Relaxed structures: In3AsS3

In In3AsS3, one As atom in 4 was replaced by Si, Ge or Sn. All runs used one cell of 28 atoms, in which the atoms and the lattice relaxed.

In3AsS3 (P1), relaxed in r2SCAN:
28
Lattice="5.6615 -2.04 6.932 6.8813 6.1202 -0.0943 -1.2222 8.1631 7.0292" pbc="T T T"
S 5.52 6.121 2.036
In 6.119 4.081 3.381
In 6.118 8.161 3.381
S 8.589 4.08 3.767
S 1.707 2.04 3.862
S 1.706 6.121 3.862
In 9.043 6.12 5.245
In 2.161 4.08 5.34
In 2.16 8.161 5.341
As 4.778 0.001 5.603
As 4.777 4.082 5.603
As 4.776 8.163 5.604
In 5.704 2.042 6.944
In 5.704 6.122 6.945
In 5.703 10.203 6.946
In -1.179 8.164 7.041
S 8.057 2.04 7.438
S 8.057 6.121 7.439
S 8.056 10.201 7.44
S 1.174 8.162 7.535
S 4.299 2.042 9.063
S 4.299 6.123 9.063
S 4.298 10.203 9.064
In 4.898 4.082 10.408
In 4.897 8.163 10.409
S 7.367 8.162 10.795
In 7.821 10.202 12.274
As 10.437 10.204 12.537

In3AsS3 (P1), relaxed in PBEsol:
28
Lattice="5.6186 -2.0237 6.8738 6.8358 6.0708 -0.099 -1.2203 8.0979 6.9763" pbc="T T T"
S 5.444 6.072 2.001
In 6.078 4.047 3.344
In 6.077 8.095 3.345
S 8.545 4.047 3.703
S 1.708 2.025 3.803
S 1.707 6.073 3.804
In 8.966 6.071 5.2
In 2.13 4.048 5.3
In 2.129 8.096 5.301
As 4.741 0.001 5.558
As 4.74 4.049 5.559
As 4.74 8.097 5.559
In 5.672 2.025 6.899
In 5.671 6.073 6.9
In 5.671 10.121 6.901
In -1.166 8.098 7
S 8.018 2.024 7.405
S 8.018 6.072 7.406
S 8.017 10.12 7.407
S 1.18 8.097 7.507
S 4.226 2.025 8.975
S 4.225 6.074 8.976
S 4.224 10.122 8.977
In 4.86 4.049 10.318
In 4.859 8.097 10.319
S 7.325 8.097 10.678
In 7.747 10.121 12.176
As 10.357 10.122 12.434

In3AsS3 (P1), relaxed in r2SCAN+D3(BJ):
28
Lattice="5.5625 -2.0298 6.8111 6.819 6.0884 -0.1403 -1.2579 8.1193 6.9524" pbc="T T T"
S 5.404 6.089 1.94
In 6.014 4.059 3.278
In 6.014 8.118 3.278
S 8.481 4.059 3.644
S 1.662 2.03 3.785
S 1.662 6.089 3.785
In 8.924 6.089 5.131
In 2.104 4.06 5.271
In 2.104 8.119 5.271
As 4.709 0.001 5.503
As 4.709 4.06 5.503
As 4.708 8.119 5.504
In 5.63 2.03 6.841
In 5.629 6.089 6.841
In 5.629 10.149 6.841
In -1.19 8.12 6.982
S 7.976 2.027 7.339
S 7.976 6.087 7.339
S 7.976 10.146 7.34
S 1.156 8.117 7.48
S 4.147 2.03 8.892
S 4.147 6.09 8.892
S 4.146 10.149 8.892
In 4.757 4.06 10.23
In 4.757 8.119 10.23
S 7.224 8.119 10.596
In 7.666 10.149 12.083
As 10.271 10.149 12.315

Si substituting for As in In3AsS3 (P1), 1 in 4, relaxed in r2SCAN:
28
Lattice="5.7253 -2.0076 7.0482 6.9242 6.0196 -0.0678 -1.1982 8.0242 7.1128" pbc="T T T"
S 5.572 6.012 2.101
In 6.178 3.997 3.459
In 6.159 8.026 3.468
S 1.696 2 3.922
S 8.636 4.012 3.858
S 1.735 6.026 3.922
In 2.198 3.999 5.393
In 9.183 6.017 5.375
In 2.185 8.04 5.418
Si 4.813 0.004 5.668
As 4.822 3.959 5.689
As 4.811 8.031 5.696
In 5.776 -1.908 7.086
In 5.792 1.911 7.083
In 5.75 5.994 7.062
In 5.781 10.054 7.068
S 8.151 2.076 7.55
S 8.091 6.022 7.544
S 8.138 10.019 7.532
S 1.211 7.947 7.626
S 4.383 2.016 9.211
S 4.379 6.015 9.185
S 4.392 10.029 9.172
In 4.985 4.026 10.573
In 4.955 8.025 10.612
S 7.469 8.024 10.962
In 7.929 10.034 12.448
As 10.56 10.073 12.74

Si substituting for As in In3AsS3 (P1), 1 in 4, relaxed in PBEsol:
28
Lattice="5.6899 -1.9876 7.0028 6.88 5.9581 -0.0667 -1.1921 7.9448 7.0683" pbc="T T T"
In 0.065 0.108 0.053
S 5.501 5.951 2.075
In 6.142 3.956 3.435
In 6.122 7.944 3.445
S 8.599 3.975 3.805
S 1.701 1.976 3.868
S 1.739 5.964 3.865
In 9.111 5.957 5.346
In 2.172 3.959 5.359
In 2.157 7.956 5.386
Si 4.78 0.005 5.629
As 4.79 3.909 5.656
As 4.776 7.951 5.663
In 5.721 5.93 7.029
In 5.753 9.958 7.034
In 5.771 1.884 7.055
S 8.12 2.077 7.529
S 8.054 5.967 7.526
S 8.102 9.912 7.51
S 1.22 7.844 7.605
S 4.321 1.995 9.139
S 4.314 5.956 9.116
S 4.328 9.929 9.103
In 4.956 3.986 10.503
In 4.931 7.945 10.54
S 7.437 7.944 10.867
In 7.867 9.935 12.373
As 10.491 9.982 12.663

Ge substituting for As in In3AsS3 (P1), 1 in 4, relaxed in r2SCAN:
28
Lattice="5.7345 -2.0067 7.0595 6.9366 6.0201 -0.0679 -1.2001 8.0246 7.1255" pbc="T T T"
In 0.071 0.087 0.058
S 5.586 6.011 2.109
In 6.179 3.989 3.465
In 6.163 8.03 3.476
S 1.689 2.003 3.927
S 8.639 4.008 3.864
S 1.738 6.026 3.936
In 2.198 3.996 5.408
In 9.162 6.017 5.379
In 2.191 8.042 5.43
Ge 4.808 0.005 5.671
As 4.825 3.946 5.697
As 4.817 8.033 5.703
In 5.821 1.925 7.113
In 5.75 5.99 7.065
In 5.792 10.058 7.07
S 8.146 10.022 7.543
S 8.181 2.071 7.565
S 8.09 6.021 7.553
S 1.23 7.956 7.645
S 4.396 2.023 9.23
S 4.39 6.013 9.195
S 4.403 10.031 9.176
In 4.997 4.033 10.595
In 4.981 8.028 10.61
S 7.493 8.027 10.982
In 7.946 10.037 12.471
As 10.581 10.087 12.76

Ge substituting for As in In3AsS3 (P1), 1 in 4, relaxed in PBEsol:
28
Lattice="5.7019 -1.9873 7.018 6.894 5.9571 -0.0665 -1.1943 7.9436 7.0833" pbc="T T T"
In 0.085 0.097 0.075
S 5.517 5.948 2.084
In 6.145 3.946 3.443
In 6.127 7.945 3.456
S 8.603 3.97 3.815
S 1.693 1.979 3.876
S 1.743 5.963 3.883
In 2.173 3.955 5.377
In 9.088 5.955 5.353
In 2.163 7.958 5.401
Ge 4.776 0.005 5.631
As 4.795 3.889 5.666
As 4.783 7.951 5.673
In 5.72 5.921 7.033
In 5.764 9.962 7.037
In 5.805 1.893 7.091
S 8.157 2.067 7.548
S 8.053 5.962 7.538
S 8.112 9.916 7.522
S 1.241 7.858 7.626
S 4.328 5.951 9.13
S 4.342 9.926 9.109
S 4.338 2.001 9.163
In 4.973 3.991 10.53
In 4.962 7.945 10.54
S 7.465 7.945 10.893
In 7.887 9.936 12.402
As 10.516 9.996 12.688

Sn substituting for As in In3AsS3 (P1), 1 in 4, spin-polarized, relaxed in r2SCAN:
28
Lattice="5.788 -2.014 7.0908 7.0212 6.038 -0.086 -1.2295 8.0451 7.1698" pbc="T T T"
In 0.168 0.036 0.163
S 5.681 6.007 2.127
In 6.201 3.957 3.485
In 6.189 8.06 3.487
S 8.662 4.002 3.886
S 1.628 2.009 3.953
S 1.744 6.042 3.985
In 2.191 3.987 5.446
In 9.104 6.03 5.396
In 2.209 8.07 5.465
Sn 4.826 0.005 5.67
As 4.838 3.886 5.717
As 4.837 8.066 5.707
In 5.726 5.988 7.038
In 5.848 10.103 7.035
In 5.988 1.989 7.24
S 8.199 10.052 7.543
S 8.357 2.086 7.608
S 8.058 6.026 7.567
S 1.307 7.969 7.706
S 4.445 6.018 9.218
S 4.473 10.058 9.156
S 4.474 2.058 9.287
In 5.115 8.059 10.555
In 5.055 4.071 10.667
S 7.61 8.056 11.039
In 8.042 10.074 12.534
As 10.698 10.169 12.802

Sn substituting for As in In3AsS3 (P1), 1 in 4, spin-polarized, relaxed in PBEsol:
28
Lattice="5.7625 -1.9906 7.0662 6.9762 5.9634 -0.0756 -1.2182 7.9537 7.1407" pbc="T T T"
In 0.178 0.051 0.171
S 5.616 5.936 2.111
In 6.173 3.908 3.474
In 6.155 7.962 3.483
S 1.637 1.983 3.913
S 8.631 3.962 3.857
S 1.748 5.973 3.941
In 2.175 3.944 5.423
In 9.038 5.961 5.392
In 2.186 7.972 5.448
Sn 4.799 0.01 5.639
As 4.813 3.812 5.699
As 4.807 7.968 5.697
In 5.699 5.897 7.022
In 5.828 9.988 7.025
In 5.973 1.934 7.235
S 8.17 9.925 7.543
S 8.333 2.111 7.612
S 8.023 5.973 7.573
S 1.32 7.851 7.697
S 4.423 9.935 9.115
S 4.426 2.035 9.244
S 4.392 5.947 9.175
In 5.106 7.959 10.511
In 5.034 4.024 10.632
S 7.592 7.965 10.984
In 7.99 9.961 12.501
As 10.638 10.061 12.775

Sn substituting for As in In3AsS3 (P1), 1 in 4, spin-polarized, relaxed in r2SCAN+D3(BJ):
28
Lattice="5.6754 -2.0007 6.9507 6.9583 6.002 -0.1434 -1.2782 7.9973 7.0889" pbc="T T T"
In 0.199 0.045 0.186
S 5.555 5.973 2.008
In 6.079 3.934 3.364
In 6.063 8.014 3.366
S 8.539 3.982 3.748
S 1.566 1.996 3.872
S 1.689 6.005 3.905
In 8.973 5.996 5.269
In 2.126 3.962 5.374
In 2.144 8.021 5.395
Sn 4.747 0.008 5.545
As 4.76 3.851 5.601
As 4.76 8.02 5.593
In 5.645 5.947 6.91
In 5.768 10.05 6.91
In 5.907 1.969 7.123
S 8.11 9.99 7.43
S 8.269 2.072 7.49
S 7.969 5.988 7.459
S 1.282 7.918 7.65
S 4.274 5.983 9.021
S 4.303 9.998 8.957
S 4.299 2.05 9.086
In 4.957 8.011 10.348
In 4.889 4.048 10.468
S 7.447 8.009 10.817
In 7.865 10.016 12.32
As 10.508 10.122 12.549
